Relaxed structures: Pm-3m LaPd3(110) on P-4m2 InGaP2(100) [zincblende (110)]

1 cell of LaPd3(110) on 1 of InGaP2(100), with [001] along [010]; the film is strained by −3.5% and −4.8% in the plane and +5.4% along its normal. The learned potential PET-MAD placed the film on the substrate, for up to three pairs of terminations. DFT then relaxed up to 6 Å on each side of the interface, with the rest of the substrate held and the rest of the film rigid, and the same atoms of each slab alone.

The interface (6 Ga, 6 In, 4 La, 12 P and 12 Pd atoms), relaxed in r2SCAN+rVV10:
40
Lattice="3.9847 0 0 0 5.7092 0 0 0 48" pbc="T T F"
P 3.98 1.449 6.61
Ga 1.989 2.497 7.304
In 0.002 0.016 8.747
P 1.992 4.179 8.921
P 0.002 1.523 10.831
Ga 1.995 2.837 10.895
In 0 0 12.853
P 1.992 4.161 12.853
P 0 1.548 14.846
Ga 1.992 2.855 14.846
In 0 0 16.838
P 1.992 4.161 16.838
P 0 1.548 18.831
Ga 1.992 2.855 18.831
In 0 0 20.823
P 1.992 4.161 20.823
P 0 1.548 22.815
Ga 1.992 2.855 22.815
In 3.984 0.012 24.827
P 1.991 4.176 24.785
P 3.982 1.553 26.831
Ga 1.99 2.865 26.75
P 1.993 4.016 28.829
In 3.982 0.179 28.965
Pd 1.989 2.248 30.328
Pd 1.988 5.353 30.741
La 3.981 3.625 31.985
Pd 3.98 0.879 32.108
Pd 1.988 2.269 33.637
Pd 1.988 5.101 33.609
La 3.98 0.823 35.167
Pd 3.98 3.685 35.158
Pd 1.988 2.251 36.71
Pd 1.987 5.116 36.713
La 3.981 3.685 38.228
Pd 3.982 0.832 38.329
Pd 1.99 2.217 39.879
Pd 1.991 5.157 39.88
Pd 3.982 3.687 41.178
La 3.982 0.84 41.434

The strained slab of Pm-3m LaPd3(110) alone (4 La and 12 Pd atoms), relaxed in r2SCAN+rVV10:
16
Lattice="3.9847 0 0 0 5.7092 0 0 0 24" pbc="T T F"
Pd 1.986 2.17 6.637
Pd 1.986 5.176 6.636
La 3.978 3.673 7.903
Pd 3.978 0.818 8.054
Pd 1.986 2.254 9.559
Pd 1.986 5.091 9.559
La 3.978 0.817 11.081
Pd 3.978 3.671 11.091
Pd 1.986 2.237 12.629
Pd 1.985 5.102 12.631
La 3.978 3.671 14.147
Pd 3.98 0.818 14.248
Pd 1.988 2.203 15.797
Pd 1.989 5.143 15.798
Pd 3.981 3.673 17.097
La 3.98 0.826 17.352

The interface (6 Ga, 6 In, 4 La, 12 P and 12 Pd atoms), relaxed in r2SCAN+rVV10:
40
Lattice="3.9847 0 0 0 5.7092 0 0 0 50.4" pbc="T T F"
P 3.98 1.449 7.492
Ga 1.989 2.497 8.186
In 0.002 0.016 9.629
P 1.992 4.179 9.804
P 0.002 1.523 11.713
Ga 1.995 2.837 11.777
In 0 0 13.736
P 1.992 4.161 13.736
P 0 1.548 15.728
Ga 1.992 2.855 15.728
In 0 0 17.72
P 1.992 4.161 17.72
P 0 1.548 19.713
Ga 1.992 2.855 19.713
In 0 0 21.705
P 1.992 4.161 21.705
P 0 1.548 23.697
Ga 1.992 2.855 23.697
P 1.992 4.159 25.683
In 0 5.705 25.697
P 3.984 1.556 27.688
Ga 1.992 2.887 27.695
In 3.984 0.164 29.803
P 1.991 4.035 29.773
Pd 1.99 1.931 31.003
La 3.982 3.733 32.256
Pd 3.982 0.81 32.504
Pd 1.99 2.24 33.963
Pd 1.99 5.07 33.998
Pd 3.982 3.657 35.504
La 3.982 0.81 35.568
Pd 1.989 2.235 37.082
Pd 1.99 5.087 37.081
La 3.984 3.659 38.614
Pd 3.984 0.801 38.677
Pd 1.991 2.161 40.184
Pd 1.99 5.118 40.194
Pd 0 3.588 41.531
La 3.983 0.849 41.985
Pd 1.991 4.646 42.939

The strained slab of Pm-3m LaPd3(110) alone (4 La and 12 Pd atoms), relaxed in r2SCAN+rVV10:
16
Lattice="3.9847 0 0 0 5.7092 0 0 0 25.6" pbc="T T F"
Pd 1.99 1.859 6.98
La 3.982 3.72 7.935
Pd 3.982 0.723 8.342
Pd 1.989 2.23 9.691
Pd 1.989 5.003 9.681
Pd 3.982 3.635 11.211
La 3.982 0.785 11.281
Pd 1.989 2.208 12.797
Pd 1.99 5.06 12.796
La 3.984 3.632 14.329
Pd 3.983 0.774 14.392
Pd 1.991 2.134 15.899
Pd 1.99 5.091 15.909
Pd 3.984 3.561 17.246
La 3.983 0.822 17.7
Pd 1.991 4.619 18.654

The interface (6 Ga, 6 In, 4 La, 12 P and 12 Pd atoms), relaxed in r2SCAN+rVV10:
40
Lattice="3.9847 0 0 0 5.7092 0 0 0 48" pbc="T T F"
P 1.987 3.951 6.65
In 3.978 5.305 7.217
P 0.001 1.534 8.79
Ga 1.994 2.845 8.76
P 1.992 4.134 10.79
In 0.001 5.697 10.822
P 0 1.548 12.791
Ga 1.992 2.855 12.791
In 0 0 14.783
P 1.992 4.161 14.783
P 0 1.548 16.775
Ga 1.992 2.855 16.775
In 0 0 18.768
P 1.992 4.161 18.768
P 0 1.548 20.76
Ga 1.992 2.855 20.76
In 0 0 22.752
P 1.992 4.161 22.752
Ga 1.979 2.852 24.741
P 3.971 1.544 24.759
P 1.953 4.136 26.74
In 3.938 5.675 26.733
Ga 1.987 2.808 28.699
P 0.053 1.416 28.814
Pd 3.831 3.098 30.43
Pd 3.834 5.656 30.548
La 1.846 1.425 31.934
Pd 1.845 4.275 31.997
Pd 3.833 0.016 33.543
Pd 3.834 2.868 33.518
Pd 1.838 1.443 35.07
La 1.84 4.293 35.066
Pd 3.831 0.006 36.613
Pd 3.829 2.872 36.616
La 1.838 1.44 38.131
Pd 1.84 4.296 38.232
Pd 3.833 2.912 39.782
Pd 3.833 5.682 39.782
Pd 1.84 1.443 41.081
La 1.84 4.305 41.337
